Relaxed crystal structures

NdTe3 (Cmcm), relaxed in r2SCAN:
{"group": "Cmcm", "cell": {"a": 4.411, "b": 26.927, "c": 4.357}, "sites": [["Nd", "4c", 0, 0.1706, 0.25], ["Te", "4c", 0, 0.2938, 0.25], ["Te", "4c", 0, 0.5746, 0.25], ["Te", "4c", 0, 0.9257, 0.25]]}
